Relaxed surfaces of BiSb2Te4 (R-3m)

Miller indices refer to the conventional cell with roughly a = 4.5 Å, c = 40.1 Å. A slab's termination, or an adsorbate's site, needn't be the most stable one. Unless it was free, the lattice is the bulk crystal's, which may come from another functional.

A (0001) slab (1 Bi, 2 Sb and 4 Te atoms), relaxed in RPBE:
7
Lattice="4.5419 0 0 -2.2709 3.9334 0 0 0 24.97" pbc="T T F"
Te 0 0 7.044
Sb 0 2.622 8.548
Te 2.271 1.311 10.633
Bi 0 0 12.485
Te 0 2.622 14.337
Sb 2.271 1.311 16.422
Te 0 0 17.926

A (0001) slab with H added as an adsorbate (3 Bi, 1 H, 6 Sb and 12 Te atoms), relaxed in RPBE with the first 15 atoms held:
22
Lattice="0 7.8667 0 -6.8128 3.9334 0 0 0 24.97" pbc="T T F"
Te 0 0 5.794
Te -2.271 3.933 5.794
Te -4.542 7.867 5.794
Sb -4.542 2.622 7.298
Sb 0 2.622 7.298
Sb -2.271 6.556 7.298
Te -2.271 1.311 9.383
Te -4.542 5.244 9.383
Te 0 5.244 9.383
Bi 0 0 11.235
Bi -2.271 3.933 11.235
Bi -4.542 7.867 11.235
Te -4.542 2.622 13.087
Te 0 2.622 13.087
Te -2.271 6.556 13.087
Sb -2.271 1.311 15.154
Sb 0 5.244 15.154
Sb -4.542 5.244 16.41
Te -1.887 3.712 16.891
Te -0.384 7.645 16.891
Te -4.542 8.31 16.891
H -4.542 5.244 18.146

A (0001) slab with H added as an adsorbate (3 Bi, 1 H, 6 Sb and 12 Te atoms), relaxed in RPBE with the first 15 atoms held:
22
Lattice="0 7.8667 0 -6.8128 3.9334 0 0 0 24.97" pbc="T T F"
Te 0 0 5.794
Te -2.271 3.933 5.794
Te -4.542 7.867 5.794
Sb -4.542 2.622 7.298
Sb 0 2.622 7.298
Sb -2.271 6.556 7.298
Te -2.271 1.311 9.383
Te -4.542 5.244 9.383
Te 0 5.244 9.383
Bi 0 0 11.235
Bi -2.271 3.933 11.235
Bi -4.542 7.867 11.235
Te -4.542 2.622 13.087
Te 0 2.622 13.087
Te -2.271 6.556 13.087
H -2.698 1.602 15.046
Sb -1.142 0.947 15.478
Sb -3.371 4.448 16.027
Sb -5.271 8.448 16.028
Te -0.938 3.295 17.27
Te -3.474 6.834 17.615
Te -5.035 10.693 17.748

A (0001) slab with OH added as an adsorbate (3 Bi, 1 H, 1 O, 6 Sb and 12 Te atoms), relaxed in RPBE with the first 15 atoms held:
23
Lattice="0 7.8667 0 -6.8128 3.9334 0 0 0 24.97" pbc="T T F"
Te 0 0 5.794
Te -2.271 3.933 5.794
Te -4.542 7.867 5.794
Sb -4.542 2.622 7.298
Sb 0 2.622 7.298
Sb -2.271 6.556 7.298
Te -2.271 1.311 9.383
Te -4.542 5.244 9.383
Te 0 5.244 9.383
Bi 0 0 11.235
Bi -2.271 3.933 11.235
Bi -4.542 7.867 11.235
Te -4.542 2.622 13.087
Te 0 2.622 13.087
Te -2.271 6.556 13.087
Sb -4.566 5.211 15.139
Sb -2.312 9.174 15.139
Sb -0.063 5.208 16.465
Te -0.005 0.417 16.868
Te -2.726 3.671 16.899
Te -4.183 7.654 16.868
O -0.216 5.12 18.479
H -6.267 9.493 18.896

A (0001) slab (3 Bi, 6 Sb and 12 Te atoms), relaxed in RPBE with the first 15 atoms held:
21
Lattice="0 7.8667 0 -6.8128 3.9334 0 0 0 24.97" pbc="T T F"
Te 0 0 5.794
Te -2.271 3.933 5.794
Te -4.542 7.867 5.794
Sb -4.542 2.622 7.298
Sb 0 2.622 7.298
Sb -2.271 6.556 7.298
Te -2.271 1.311 9.383
Te -4.542 5.244 9.383
Te 0 5.244 9.383
Bi 0 0 11.235
Bi -2.271 3.933 11.235
Bi -4.542 7.867 11.235
Te -4.542 2.622 13.087
Te 0 2.622 13.087
Te -2.271 6.556 13.087
Sb -2.265 1.311 15.16
Sb -4.539 5.25 15.16
Sb 0.001 5.245 15.159
Te -2.266 3.936 16.666
Te -4.543 7.864 16.666
Te -0.003 7.867 16.666

A (0001) slab with N added as an adsorbate (3 Bi, 1 N, 6 Sb and 12 Te atoms), relaxed in RPBE with the first 15 atoms held:
22
Lattice="0 7.8667 0 -6.8128 3.9334 0 0 0 24.97" pbc="T T F"
Te 0 0 5.794
Te -2.271 3.933 5.794
Te -4.542 7.867 5.794
Sb -4.542 2.622 7.298
Sb 0 2.622 7.298
Sb -2.271 6.556 7.298
Te -2.271 1.311 9.383
Te -4.542 5.244 9.383
Te 0 5.244 9.383
Bi 0 0 11.235
Bi -2.271 3.933 11.235
Bi -4.542 7.867 11.235
Te -4.542 2.622 13.087
Te 0 2.622 13.087
Te -2.271 6.556 13.087
Sb -2.299 1.431 15.21
Sb -6.785 9.298 15.21
Sb -4.542 5.277 15.619
Te -2.147 3.842 16.81
Te -0.124 7.775 16.81
Te -4.542 8.5 17.098
N -4.542 6.527 17.182

A (0001) slab with N added as an adsorbate (3 Bi, 1 N, 6 Sb and 12 Te atoms), relaxed in RPBE with the first 15 atoms held:
22
Lattice="0 7.8667 0 -6.8128 3.9334 0 0 0 24.97" pbc="T T F"
Te 0 0 5.794
Te -2.271 3.933 5.794
Te -4.542 7.867 5.794
Sb -4.542 2.622 7.298
Sb 0 2.622 7.298
Sb -2.271 6.556 7.298
Te -2.271 1.311 9.383
Te -4.542 5.244 9.383
Te 0 5.244 9.383
Bi 0 0 11.235
Bi -2.271 3.933 11.235
Bi -4.542 7.867 11.235
Te -4.542 2.622 13.087
Te 0 2.622 13.087
Te -2.271 6.556 13.087
N 0 2.622 17.531
Sb -1.722 1.628 18.241
Sb 0 4.61 18.241
Sb -5.091 5.562 18.241
Te 0 0.023 19.912
Te -2.251 3.922 19.912
Te -4.562 7.855 19.912

A (0001) slab with C added as an adsorbate (3 Bi, 1 C, 6 Sb and 12 Te atoms), relaxed in RPBE with the first 15 atoms held:
22
Lattice="0 7.8667 0 -6.8128 3.9334 0 0 0 24.97" pbc="T T F"
Te 0 0 5.794
Te -2.271 3.933 5.794
Te -4.542 7.867 5.794
Sb -4.542 2.622 7.298
Sb 0 2.622 7.298
Sb -2.271 6.556 7.298
Te -2.271 1.311 9.383
Te -4.542 5.244 9.383
Te 0 5.244 9.383
Bi 0 0 11.235
Bi -2.271 3.933 11.235
Bi -4.542 7.867 11.235
Te -4.542 2.622 13.087
Te 0 2.622 13.087
Te -2.271 6.556 13.087
Sb -4.31 5.519 15.255
Sb -1.981 1.623 15.531
Sb -0.067 5.902 15.508
Te -2.038 4.288 16.829
C -4.867 6.815 16.832
Te -4.672 8.85 17.266
Te -6.336 5.414 17.397

A (0001) slab with C added as an adsorbate (3 Bi, 1 C, 6 Sb and 12 Te atoms), relaxed in RPBE with the first 15 atoms held:
22
Lattice="0 7.8667 0 -6.8128 3.9334 0 0 0 24.97" pbc="T T F"
Te 0 0 5.794
Te -2.271 3.933 5.794
Te -4.542 7.867 5.794
Sb -4.542 2.622 7.298
Sb 0 2.622 7.298
Sb -2.271 6.556 7.298
Te -2.271 1.311 9.383
Te -4.542 5.244 9.383
Te 0 5.244 9.383
Bi 0 0 11.235
Bi -2.271 3.933 11.235
Bi -4.542 7.867 11.235
Te -4.542 2.622 13.087
Te 0 2.622 13.087
Te -2.271 6.556 13.087
C 0 2.622 15.265
Sb -1.814 1.575 16.095
Sb 0 4.717 16.095
Sb -4.999 5.508 16.095
Te 0 0.106 17.774
Te -2.179 3.88 17.774
Te -4.633 7.814 17.774
